Relaxed point defects in MgZr2N3 (Pnma)

Each is one defect in a periodic cell, named by the atoms that it adds and removes. Nearby atoms may have rearranged, and its site needn't be the most stable one. Unless it was free, the lattice is the bulk crystal's, which may come from another functional.

O in place of one N atom (Mg16N47OZr32), relaxed in r2SCAN:
96
Lattice="-6.4007 -9.0507 0 0 -18.1015 0 12.8014 9.0507 9.5864" pbc="T T T"
Zr -2.385 -21.496 0.8
N -2.393 -19.235 0.788
Zr -2.388 -16.97 0.827
Mg 0.77 -16.97 0.763
N -2.393 -14.705 0.788
N 0.824 -14.709 0.826
Zr -2.385 -12.444 0.8
Mg 0.773 -12.444 0.775
N -2.388 -10.18 0.79
N 0.826 -10.182 0.825
Zr -2.389 -7.919 0.796
Mg 0.776 -7.919 0.792
N -2.388 -5.659 0.79
N 0.826 -5.657 0.825
Mg 0.773 -3.395 0.775
N 0.824 -1.13 0.826
Zr -0.795 -19.248 2.361
N -0.779 -16.97 2.4
Zr -0.795 -14.693 2.361
Zr 2.404 -14.707 2.429
N -0.785 -12.44 2.396
N 2.418 -12.448 2.399
Zr -0.791 -10.185 2.36
Zr 2.408 -10.188 2.435
N -0.783 -7.919 2.394
N 2.418 -7.919 2.398
Zr -0.791 -5.654 2.36
Zr 2.408 -5.65 2.435
N -0.785 -3.399 2.396
N 2.418 -3.391 2.399
Zr 2.404 -1.131 2.429
N 2.414 1.131 2.413
Zr 0.763 -16.97 3.933
N 0.82 -19.222 4.012
N 0.82 -14.718 4.012
N 4.017 -14.726 3.976
Zr 0.815 -12.446 3.994
Mg 3.971 -12.447 4.018
N 0.808 -10.183 4.003
N 4.027 -10.182 3.968
Zr 0.817 -7.919 3.992
Mg 3.96 -7.919 4.023
N 0.808 -5.656 4.003
N 4.027 -5.657 3.968
Zr 0.815 -3.393 3.994
Mg 3.971 -3.392 4.018
N 4.017 -1.113 3.976
Mg 3.998 1.131 3.991
Mg 2.432 -19.264 5.568
O 2.393 -16.97 5.603
Mg 2.432 -14.676 5.568
Zr 5.586 -14.709 5.593
N 2.375 -12.444 5.62
N 5.589 -12.445 5.582
Mg 2.431 -10.189 5.567
Zr 5.582 -10.18 5.591
N 2.379 -7.919 5.613
N 5.602 -7.919 5.583
Zr 5.582 -5.658 5.591
Mg 2.431 -5.649 5.567
N 2.375 -3.395 5.62
N 5.589 -3.394 5.582
Zr 5.586 -1.13 5.593
N 5.573 1.131 5.587
Zr 3.977 -7.919 7.149
N 3.971 -19.217 7.179
Zr 4.058 -16.97 7.218
N 3.971 -14.723 7.179
N 7.183 -14.707 7.189
Zr 3.995 -12.44 7.155
Zr 7.194 -12.448 7.222
N 3.985 -10.183 7.189
N 7.198 -10.165 7.179
N 3.985 -5.656 7.189
N 7.198 -5.674 7.179
Zr 3.995 -3.399 7.155
Zr 7.194 -3.39 7.222
N 7.183 -1.132 7.189
Zr 7.217 1.131 7.207
Zr 7.138 -7.919 7.276
N 5.564 -16.97 8.755
Mg 5.636 -14.697 8.816
N 5.575 -12.444 8.757
N 8.791 -12.443 8.795
Mg 5.627 -10.194 8.813
Zr 8.783 -10.181 8.791
N 5.596 -7.919 8.757
N 8.793 -7.919 8.787
Zr 8.783 -5.658 8.791
Mg 5.627 -5.645 8.813
N 5.575 -3.394 8.757
N 8.791 -3.396 8.795
Mg 5.636 -1.141 8.816
Zr 8.784 -1.131 8.784
N 8.786 1.131 8.803
Zr 8.784 3.394 8.784

One interstitial He atom (HeMg16N48Zr32), relaxed in r2SCAN with the lattice free:
97
Lattice="6.4069 9.071 0.0002 -6.4148 9.0766 0.0066 6.4061 0.0008 9.5904" pbc="T T T"
Mg 0.774 1.129 0.776
N 0.83 3.398 0.821
Zr -2.389 5.664 0.789
Mg 0.771 5.67 0.772
Zr 4.026 5.669 0.794
N -2.398 7.936 0.781
N 0.835 7.936 0.818
N 4.014 7.937 0.792
Zr -2.389 10.209 0.785
Mg 0.765 10.202 0.776
Zr 4.011 10.206 0.817
N -2.402 12.475 0.789
N 0.82 12.473 0.825
N 4.011 12.471 0.792
Mg 0.767 14.749 0.777
N 0.82 17.013 0.826
Zr -0.788 12.485 2.348
Zr -0.795 3.403 2.355
Zr 2.406 3.414 2.417
N -0.771 5.657 2.374
N 2.427 5.667 2.394
Zr -0.798 7.923 2.355
Zr 2.412 7.93 2.427
Zr 5.616 7.937 2.356
N -3.984 10.211 2.406
N -0.788 10.21 2.388
N 2.419 10.203 2.4
N 5.625 10.204 2.393
Zr 2.409 12.48 2.429
N -0.787 14.746 2.395
N 2.408 14.733 2.388
Zr 2.422 16.999 2.439
N -2.359 7.834 3.863
Mg -2.404 10.3 3.919
N 0.798 3.405 3.986
N 4.034 3.407 3.953
Zr 0.824 5.663 3.991
Mg 3.976 5.663 4.011
N 0.809 7.939 4.006
N 4.032 7.934 3.967
N 7.218 7.938 3.999
Zr 0.821 10.211 3.993
Mg 3.976 10.209 4.017
Zr 7.235 10.215 4.007
N 0.802 12.471 4.001
N 4.028 12.479 3.965
Zr 0.806 14.734 3.988
Mg 3.973 14.734 4.002
He -2.588 9.084 5.416
Mg 2.417 3.409 5.572
Zr 5.591 3.405 5.588
N 2.375 5.661 5.618
N 5.594 5.67 5.581
Mg 8.741 7.844 5.6
Zr -0.757 7.9 5.615
Mg 2.438 7.934 5.567
Zr 5.568 7.93 5.59
N -0.783 10.228 5.591
N 2.373 10.212 5.62
N 5.587 10.206 5.586
N 8.669 10.312 5.642
Mg 2.427 12.483 5.571
Zr 5.575 12.486 5.593
N 2.357 14.738 5.626
N 5.593 14.742 5.584
Zr 4.025 1.178 7.218
N 3.986 3.398 7.194
N 7.189 3.4 7.188
Zr 3.986 5.667 7.153
Zr 7.188 5.659 7.233
N 0.779 7.938 7.189
N 3.979 7.939 7.184
N 7.182 7.933 7.188
N 10.402 7.916 7.219
Zr 0.796 10.22 7.217
Zr 3.986 10.21 7.155
Zr 7.194 10.221 7.221
N 3.975 12.476 7.188
N 7.166 12.485 7.207
Zr 3.992 14.746 7.165
Zr 7.195 14.728 7.233
N 5.572 1.143 8.756
Mg 5.639 3.408 8.817
N 2.389 5.671 8.799
N 5.577 5.667 8.757
N 8.801 5.669 8.789
Zr 2.375 7.935 8.784
Mg 5.632 7.938 8.805
Zr 8.795 7.934 8.79
N 2.389 10.206 8.799
N 5.563 10.207 8.764
N 8.802 10.206 8.792
Zr 2.378 12.477 8.789
Mg 5.625 12.477 8.81
Zr 8.78 12.481 8.798
N 5.572 14.74 8.768
Mg 5.622 17.006 8.817

One interstitial F atom (FMg16N48Zr32), relaxed in r2SCAN with the lattice free:
97
Lattice="6.4328 9.1031 -0.0249 -6.409 9.0862 0.002 6.4007 -0.0037 9.5927" pbc="T T T"
Mg 0.801 14.767 0.749
Mg 0.775 1.127 0.776
N 0.833 3.403 0.823
Zr -2.403 5.67 0.782
Mg 0.777 5.682 0.773
Zr 4.035 5.676 0.774
N -2.405 7.959 0.789
N 0.875 7.958 0.787
N 4.033 7.957 0.762
Zr -2.367 10.235 0.781
Mg 0.796 10.239 0.75
Zr 4.038 10.231 0.757
N -2.383 12.5 0.785
N 0.843 12.492 0.779
N 4.038 12.498 0.757
N 0.879 17.062 0.818
N 2.412 14.701 2.236
Zr -0.785 3.397 2.342
Zr -0.767 7.98 2.333
Zr 5.639 7.961 2.334
N -0.721 10.271 2.337
Zr -0.769 12.493 2.328
Zr 2.421 3.412 2.426
N -0.778 5.677 2.386
N 2.436 5.682 2.391
Zr -3.99 7.969 2.435
Zr 2.434 7.955 2.415
N -3.986 10.218 2.389
N 2.448 10.229 2.375
N 5.644 10.239 2.357
Zr 2.426 12.507 2.383
N -0.751 14.776 2.4
N 4.037 7.96 3.945
N 7.089 8.051 3.948
N -2.108 8.229 3.875
N 4.061 12.495 3.932
Mg 4.096 14.661 3.931
N 0.804 3.412 3.991
N 4.041 3.409 3.955
Zr 0.839 5.681 3.988
Mg 3.992 5.68 3.998
N 0.848 7.962 3.981
Zr 0.846 10.243 3.974
Mg 3.99 10.237 3.986
Mg -2.402 10.283 3.994
Zr 7.236 10.25 3.971
N 0.818 12.512 3.977
Zr 0.838 14.753 3.989
F 2.657 15.926 4.24
Zr -0.83 7.978 5.537
N 5.586 14.793 5.548
Mg 2.424 3.406 5.567
Zr 5.59 3.406 5.587
N 2.366 5.677 5.609
N 5.608 5.684 5.567
Mg 2.429 7.957 5.562
Zr 5.58 7.962 5.563
N -0.784 10.246 5.6
N 2.379 10.228 5.61
N 5.601 10.232 5.566
N 8.792 10.247 5.597
Mg 2.436 12.432 5.586
Zr 5.607 12.493 5.575
Mg 8.791 8.094 5.665
N 2.307 14.47 5.866
Zr 3.987 5.672 7.146
N 10.387 7.95 7.125
Zr 3.969 14.735 7.132
Zr 3.994 1.148 7.156
N 3.97 3.401 7.175
N 7.143 3.358 7.235
Zr 7.203 5.655 7.242
N 0.775 7.945 7.194
N 3.982 7.945 7.178
N 7.195 7.957 7.171
Zr 0.786 10.225 7.231
Zr 4.005 10.228 7.153
Zr 7.197 10.245 7.22
N 4.018 12.465 7.205
N 7.196 12.507 7.163
Zr 7.206 14.781 7.199
N 5.589 10.215 8.745
N 5.593 14.774 8.746
N 5.563 1.113 8.758
Mg 5.624 3.398 8.808
N 2.385 5.675 8.764
N 5.549 5.672 8.766
N 8.808 5.676 8.811
Zr 2.386 7.946 8.785
Mg 5.638 7.946 8.786
Zr 8.799 7.957 8.78
N 2.393 10.21 8.786
N 8.819 10.223 8.767
Zr 2.383 12.477 8.806
Mg 5.643 12.503 8.788
Zr 8.801 12.502 8.753
Mg 5.645 17.037 8.768

One interstitial S atom (Mg16N48SZr32), relaxed in r2SCAN with the lattice free:
97
Lattice="6.4574 9.0574 0.0341 -6.4574 9.0574 -0.0341 -6.4064 0 9.6184" pbc="T T T"
Mg 0.579 14.719 0.66
N -2.424 3.414 0.84
N -2.424 7.908 0.84
N -5.669 7.992 0.8
Mg -5.69 10.185 0.79
Zr -2.433 10.166 0.849
Mg 0.767 10.195 0.824
N -2.429 12.445 0.818
N 0.789 12.388 0.834
N 0.831 3.383 0.889
Zr -2.461 5.661 0.89
Mg 0.774 5.661 0.884
N 0.831 7.94 0.889
N 4.029 7.935 0.852
Zr 4.024 10.214 0.883
Zr -2.471 14.719 0.896
N -4.446 5.661 1.874
Zr -0.77 3.369 2.432
Zr -0.77 7.953 2.432
N -7.239 10.197 2.414
N -4.011 10.159 2.446
N -0.782 10.183 2.448
Zr -0.826 12.407 2.375
N -0.897 14.719 2.415
Zr -0.826 17.03 2.375
Zr -4.029 3.478 2.468
N -0.711 5.661 2.455
Zr -4.029 7.845 2.468
Zr 2.439 7.949 2.507
N 2.446 10.221 2.48
Zr -4.019 12.431 2.473
N -4.014 14.719 2.454
N -3.635 5.661 2.968
Zr -5.723 5.661 3.811
N -5.652 7.921 4.006
Zr -5.607 10.172 4.017
N -5.627 12.441 4.043
N -2.38 12.44 4.03
N 0.806 12.459 4.04
N -2.38 16.998 4.03
Mg -2.423 1.134 4.07
N -2.313 3.333 4.06
Mg -2.09 5.661 4.106
Zr 0.898 5.661 4.059
N 0.83 7.939 4.077
N -2.313 7.99 4.06
Mg -2.423 10.188 4.07
Zr 0.85 10.208 4.051
Mg -2.443 14.719 4.067
Mg -3.939 3.242 5.633
N -7.238 5.661 5.621
Zr -7.262 7.909 5.615
Mg -3.939 8.08 5.633
N -7.22 10.169 5.648
Zr -7.245 12.425 5.643
Mg -3.972 12.425 5.62
Zr -0.805 12.471 5.649
Mg -3.972 17.012 5.62
N -4.038 1.122 5.686
S -4.001 5.661 5.657
N -0.731 5.661 5.713
Zr -0.787 7.955 5.678
N -4.038 10.2 5.686
N -0.763 10.211 5.682
N -4.02 14.719 5.67
N -8.871 7.917 7.226
Zr -8.841 10.168 7.22
Zr -5.577 14.719 7.236
Zr -2.437 14.719 7.219
Zr -5.624 1.151 7.29
N -5.649 3.408 7.271
N -5.649 7.914 7.271
N -2.387 7.934 7.29
Zr -5.624 10.171 7.29
Zr -2.384 10.212 7.254
N -8.845 12.445 7.256
N -5.63 12.447 7.254
N -2.414 12.463 7.26
N -5.63 16.99 7.254
Zr -5.751 5.661 7.447
Zr -2.258 5.661 7.407
Zr -10.499 7.935 8.824
N -10.465 10.19 8.836
N -7.271 10.166 8.811
N -0.814 10.214 8.845
N -7.246 14.719 8.826
N -4.003 14.719 8.797
Mg -7.218 3.381 8.899
Zr -4.014 3.385 8.893
N -7.306 5.661 8.861
N -4.037 5.661 8.905
Mg -7.218 7.941 8.899
Zr -4.014 7.938 8.893
Mg -0.742 7.984 8.909
N -4.008 10.19 8.87
Mg -7.199 12.396 8.875
Zr -4.041 12.445 8.858

One interstitial O atom (Mg16N48OZr32), relaxed in r2SCAN with the lattice free:
97
Lattice="6.4071 9.079 0 -6.4332 9.0975 0.0005 6.4198 -0.009 9.6202" pbc="T T T"
Mg 0.816 5.669 0.711
Mg 0.778 1.13 0.775
N 0.859 3.354 0.785
Zr -2.359 5.669 0.776
Zr 4.035 5.672 0.813
N -2.4 7.933 0.806
N 4.019 7.941 0.791
N 0.836 7.961 0.818
Zr -2.409 10.233 0.798
Mg 0.757 10.214 0.782
Zr 4.024 10.206 0.772
N -2.408 12.502 0.792
N 0.826 12.492 0.826
N 3.995 12.483 0.781
Mg 0.768 14.778 0.789
N 0.8 17.046 0.807
N -0.695 5.508 2.046
Zr -0.789 3.423 2.316
Zr 5.628 7.956 2.346
N 2.396 1.174 2.368
Zr 2.412 3.392 2.417
N 2.428 5.686 2.415
Zr -0.804 7.932 2.381
Zr 2.41 7.958 2.439
N -0.779 10.221 2.389
N 2.428 10.229 2.398
N 5.63 10.21 2.393
Zr -0.81 12.481 2.363
Zr 2.389 12.487 2.421
N -0.795 14.765 2.404
N 2.424 14.766 2.413
Zr -3.988 8.008 2.492
N 0.783 3.431 4.001
N 4.034 3.402 3.977
Zr 0.816 5.685 3.999
Mg 3.976 5.675 4.017
O -0.989 6.654 3.964
N 7.183 7.947 4.001
N 0.965 8.048 4.033
N 4.065 7.952 3.969
N -2.625 8.248 4.003
Zr 0.819 10.221 4.009
Mg 3.98 10.23 4.014
Zr 7.221 10.234 4.003
Mg -2.479 10.291 4.023
N 0.801 12.501 4
N 4.039 12.497 3.975
Zr 0.782 14.77 3.999
Mg 3.828 14.667 4.07
Mg 2.422 3.414 5.594
Zr 5.593 3.395 5.593
N 2.365 5.672 5.632
N 5.607 5.671 5.592
Zr -0.866 7.941 5.559
Zr 5.578 7.948 5.587
Mg 2.432 7.954 5.59
Mg 8.822 7.97 5.594
N -0.81 10.214 5.613
N 2.378 10.246 5.645
N 5.599 10.213 5.614
Mg 2.41 12.479 5.607
Zr 5.579 12.474 5.625
N 2.351 14.759 5.644
N 8.746 10.263 5.657
N 5.626 14.603 5.897
Zr 4.003 1.139 7.161
N 3.99 3.4 7.204
N 7.194 3.396 7.204
Zr 3.998 5.67 7.161
Zr 7.208 5.674 7.233
N 0.762 7.946 7.217
N 3.977 7.947 7.203
N 7.191 7.936 7.204
N 10.401 7.925 7.201
Zr 0.787 10.208 7.237
Zr 3.99 10.202 7.179
N 3.971 12.477 7.22
N 7.194 12.475 7.238
Zr 3.997 14.746 7.224
Zr 7.205 10.208 7.253
Zr 7.196 14.762 7.267
N 5.577 5.676 8.708
N 5.581 1.127 8.772
Mg 5.652 3.389 8.802
N 2.408 5.674 8.819
N 8.812 5.659 8.817
Mg 5.64 7.944 8.827
Zr 2.375 7.958 8.838
Zr 8.799 7.957 8.825
N 2.393 10.212 8.805
N 5.572 10.209 8.785
N 8.808 10.213 8.815
Zr 2.366 12.462 8.828
Mg 5.637 12.481 8.848
Zr 8.798 12.464 8.811
N 5.567 14.76 8.834
Mg 5.626 17.031 8.826

One interstitial B atom (BMg16N48Zr32), relaxed in r2SCAN with the lattice free:
97
Lattice="6.384 9.0481 0.0439 -6.4461 9.0921 0.027 -6.4024 0.0596 9.6126" pbc="T T T"
N -2.395 3.396 0.783
N 0.824 3.394 0.821
Zr -2.415 5.674 0.784
Mg 0.76 5.655 0.792
N -2.432 7.935 0.796
N 3.986 7.928 0.821
N -5.637 7.954 0.817
Mg -5.675 10.217 0.781
Zr -2.438 10.192 0.846
Mg 0.731 10.207 0.829
Zr 3.983 10.184 0.833
N -2.443 12.472 0.828
Mg 0.712 14.72 0.79
N 0.763 7.932 0.868
N 0.773 12.451 0.87
Zr -2.45 14.752 0.866
Zr -0.763 3.362 2.327
N -3.999 5.603 2.302
N -0.768 5.655 2.385
Zr -4.111 7.902 2.407
Zr -0.794 7.925 2.359
N -7.23 10.237 2.414
N 2.376 10.196 2.442
Zr -0.834 12.478 2.407
N -0.849 14.744 2.428
Zr -0.858 17.019 2.431
Zr 2.396 7.932 2.486
N -4.021 10.206 2.464
N -0.858 10.178 2.461
Zr -4.03 12.498 2.467
Zr 2.363 12.462 2.454
N -4.033 14.751 2.453
Mg -2.129 5.408 3.919
Zr -5.637 5.749 3.915
Mg -2.444 1.158 4.021
N -2.375 3.377 3.972
Zr 0.853 5.676 4.03
Zr -5.633 10.234 4.026
Zr 0.766 10.191 4.038
N -5.635 12.498 4.042
N -2.413 12.501 4.013
N -2.455 17.032 4.047
N -2.524 7.704 4.11
N 0.777 7.94 4.057
N -5.742 8.053 4.053
Mg -2.486 10.304 4.078
N 0.788 12.493 4.051
Mg -2.472 14.755 4.082
B -3.595 6.836 4.454
Mg -3.977 3.361 5.549
N -3.929 5.952 5.512
N -4.033 1.167 5.625
N -7.23 5.731 5.588
N -0.803 5.678 5.62
Zr -7.292 8 5.622
N -0.863 10.216 5.617
N -7.257 10.253 5.633
Mg -4.005 12.499 5.617
Mg -4.028 17.052 5.638
Zr -0.789 7.955 5.706
N -4.067 10.284 5.681
Zr -7.249 12.494 5.673
Zr -0.839 12.509 5.657
N -4.066 14.765 5.671
Mg -4.126 8.253 5.932
Zr -5.614 1.194 7.227
N -5.601 3.488 7.177
N -2.441 3.466 7.183
N -8.868 7.996 7.22
N 0.768 7.959 7.239
Zr -8.879 10.264 7.208
Zr -2.409 10.279 7.244
N -2.443 12.519 7.244
Zr -2.471 14.769 7.214
Zr -5.682 5.732 7.282
Zr -2.349 5.713 7.257
N -5.678 8 7.272
N -2.439 7.988 7.266
Zr -5.685 10.297 7.332
N -5.668 12.524 7.261
Zr -5.638 14.767 7.276
Mg -7.183 3.46 8.83
Zr -4.026 3.453 8.796
N -7.217 5.723 8.773
N -4.027 5.729 8.83
Zr -10.463 8.003 8.809
N -7.284 10.271 8.828
N -0.846 10.255 8.824
Zr -4.049 12.515 8.84
N -7.284 14.792 8.832
Mg -7.224 8.004 8.851
Zr -4.056 7.993 8.892
Mg -0.789 7.985 8.881
N -10.466 10.275 8.861
N -4.055 10.252 8.88
Mg -7.225 12.526 8.902
N -4.059 14.786 8.866

One interstitial C atom (CMg16N48Zr32), relaxed in r2SCAN with the lattice free:
97
Lattice="6.4341 9.0558 0.0344 -6.4341 9.0558 -0.0344 -6.3826 0 9.5953" pbc="T T T"
Mg -5.632 10.164 0.75
N -2.383 3.396 0.786
N 0.863 3.365 0.84
Zr -2.35 5.649 0.77
Mg 0.81 5.649 0.833
N -5.568 7.918 0.791
N -2.383 7.902 0.786
N 0.863 7.933 0.84
N 4.057 7.915 0.807
Zr -2.358 10.165 0.781
Mg 0.803 10.19 0.784
Zr 4.076 10.189 0.815
N -2.377 12.439 0.773
N 0.866 12.436 0.826
Zr -2.323 14.705 0.775
Mg 0.806 14.705 0.782
Zr -0.787 12.437 2.344
N -0.736 14.705 2.316
Zr -0.787 16.972 2.344
Zr -3.99 3.394 2.423
Zr -0.778 3.358 2.374
N -3.978 5.649 2.407
N -0.774 5.649 2.416
N 2.398 5.649 2.359
Zr -3.99 7.904 2.423
Zr -0.778 7.94 2.374
Zr 2.431 7.955 2.444
N -7.182 10.18 2.362
N -3.982 10.154 2.372
N -0.748 10.174 2.396
N 2.452 10.2 2.407
Zr -4.003 12.398 2.41
Mg -2.674 14.705 3.812
N -2.394 12.37 3.917
N -2.394 17.04 3.917
Mg -2.425 1.122 4.013
N -2.351 3.368 3.979
Zr -5.612 5.649 4.006
Mg -2.417 5.649 4.023
Zr 0.814 5.649 4.018
N -5.601 7.901 3.983
N -2.351 7.93 3.979
N 0.828 7.925 4.006
Zr -5.587 10.155 3.982
Mg -2.425 10.176 4.013
Zr 0.847 10.199 4.017
N -5.606 12.429 3.972
N 0.833 12.453 4.017
N -1.332 14.705 5.063
N -4.004 1.125 5.62
Mg -3.938 3.396 5.596
N -3.905 5.649 5.642
N -0.756 5.649 5.614
Zr -7.234 7.863 5.558
Mg -3.938 7.902 5.596
Zr -0.777 7.913 5.603
N -7.179 10.15 5.589
N -4.004 10.173 5.62
N -0.745 10.204 5.623
Zr -7.211 12.441 5.568
Mg -3.964 12.433 5.556
Zr -0.8 12.491 5.593
N -4.113 14.705 5.592
Mg -3.964 16.976 5.556
C -6.838 5.649 5.934
Zr -8.754 5.649 7.109
Zr -8.785 10.164 7.132
Zr -5.569 1.129 7.222
Zr -2.354 5.649 7.155
N -8.814 7.906 7.156
N -2.358 7.93 7.212
N 0.844 7.924 7.223
Zr -5.569 10.169 7.222
Zr -2.351 10.19 7.166
N -8.792 12.423 7.177
N -5.59 12.43 7.189
N -2.38 12.448 7.19
Zr -5.559 14.705 7.215
N -5.53 3.343 7.261
N -5.53 7.955 7.261
Zr -5.495 5.649 7.352
N -7.207 10.171 8.75
N -7.197 14.705 8.74
Mg -7.108 3.386 8.823
Zr -3.935 3.354 8.837
Zr -10.404 7.904 8.772
Mg -7.108 7.912 8.823
Zr -3.935 7.944 8.837
Mg -0.696 7.919 8.825
N -10.394 10.168 8.762
N -3.96 10.186 8.796
N -0.773 10.183 8.784
Mg -7.131 12.435 8.79
Zr -3.97 12.45 8.806
N -3.942 14.705 8.801
N -7.177 5.649 8.864
N -3.884 5.649 8.859
